Relaxed structures: Im-3m Li(100) on Fm-3m HoS(100)

5 cells of Li(100) on 4 of HoS(100), with [012] along [011]; the film is strained by −0.7% and −0.7% in the plane and +1.3% along its normal. The learned potential PET-MAD placed the film on the substrate, for up to three pairs of terminations. DFT then relaxed up to 6 Å on each side of the interface, with the rest of the substrate held and the rest of the film rigid, and the same atoms of each slab alone.

The interface (Ho20Li35S20), relaxed in r2SCAN+rVV10:
75
Lattice="7.7177 0 0 0 7.7177 0 0 0 38.4" pbc="T T F"
S 1.929 1.932 7.264
S 5.788 1.932 7.264
S 1.929 5.791 7.264
S 5.788 5.791 7.264
Ho 0 0.002 7.579
Ho 3.859 0.002 7.579
Ho 0 3.86 7.579
Ho 3.859 3.86 7.579
Ho 1.929 1.929 10.141
Ho 5.788 1.929 10.141
Ho 1.929 5.788 10.141
Ho 5.788 5.788 10.141
S 3.858 0.001 10.213
S 7.717 0.001 10.213
S 3.858 3.86 10.213
S 7.717 3.86 10.213
Ho 0 0 12.93
Ho 3.859 0 12.93
S 1.929 1.929 12.93
S 5.788 1.929 12.93
Ho 0 3.859 12.93
Ho 3.859 3.859 12.93
S 1.929 5.788 12.93
S 5.788 5.788 12.93
S 0.001 0.001 15.65
S 3.859 0.001 15.634
Ho 1.931 1.929 15.639
Ho 5.787 1.929 15.641
S 3.86 3.86 15.649
Ho 1.932 5.789 15.64
Ho 5.789 5.792 15.643
S 0 3.86 15.661
Ho 0.004 0.002 18.304
Ho 3.866 3.862 18.302
Ho 7.714 3.86 18.329
Ho 3.857 7.717 18.274
S 1.927 1.925 18.355
S 5.778 1.932 18.358
S 1.939 5.782 18.36
S 5.794 5.804 18.363
Li 1.844 1.563 20.667
Li 5.354 1.991 20.668
Li 2.34 5.668 20.673
Li 5.872 6.261 20.676
Li 7.639 3.904 21.64
Li 3.801 0.013 22.341
Li 4.99 4.441 22.527
Li 7.138 1.284 22.612
Li 0.603 6.485 22.611
Li 2.475 3.264 22.695
Li 4.743 2.194 24.311
Li 5.998 6.799 24.286
Li 1.641 0.906 24.379
Li 7.647 3.882 24.409
Li 2.919 5.556 24.352
Li 3.819 0.015 26.07
Li 6.906 1.558 26.07
Li 2.275 3.102 26.07
Li 5.362 4.645 26.07
Li 0.732 6.189 26.07
Li 1.501 0.79 27.774
Li 4.588 2.333 27.774
Li 7.675 3.877 27.774
Li 3.045 5.42 27.774
Li 6.132 6.964 27.774
Li 3.816 0.024 29.477
Li 6.903 1.567 29.477
Li 2.272 3.111 29.477
Li 5.359 4.654 29.477
Li 0.729 6.198 29.477
Li 1.497 0.797 31.346
Li 4.584 2.341 31.346
Li 7.671 3.885 31.346
Li 3.041 5.428 31.346
Li 6.128 6.972 31.346

The strained slab of Im-3m Li(100) alone (Li35), relaxed in r2SCAN+rVV10:
35
Lattice="7.7177 0 0 0 7.7177 0 0 0 24" pbc="T T F"
Li 1.509 0.796 6.472
Li 4.596 2.34 6.472
Li 7.683 3.883 6.472
Li 3.052 5.427 6.472
Li 6.139 6.97 6.472
Li 3.825 0.023 8.472
Li 6.912 1.566 8.472
Li 2.281 3.11 8.472
Li 5.368 4.653 8.472
Li 0.738 6.197 8.472
Li 1.51 0.792 10.321
Li 4.597 2.336 10.321
Li 7.684 3.88 10.321
Li 3.054 5.423 10.321
Li 6.141 6.967 10.321
Li 3.826 0.019 12.001
Li 6.914 1.562 12.001
Li 2.283 3.106 12.001
Li 5.37 4.65 12.001
Li 0.739 6.193 12.001
Li 1.509 0.794 13.705
Li 4.596 2.338 13.705
Li 7.683 3.881 13.705
Li 3.053 5.425 13.705
Li 6.14 6.968 13.705
Li 3.824 0.028 15.408
Li 6.911 1.572 15.408
Li 2.28 3.115 15.408
Li 5.367 4.659 15.408
Li 0.737 6.202 15.408
Li 1.505 0.802 17.277
Li 4.592 2.345 17.277
Li 7.679 3.889 17.277
Li 3.048 5.432 17.277
Li 6.136 6.976 17.277
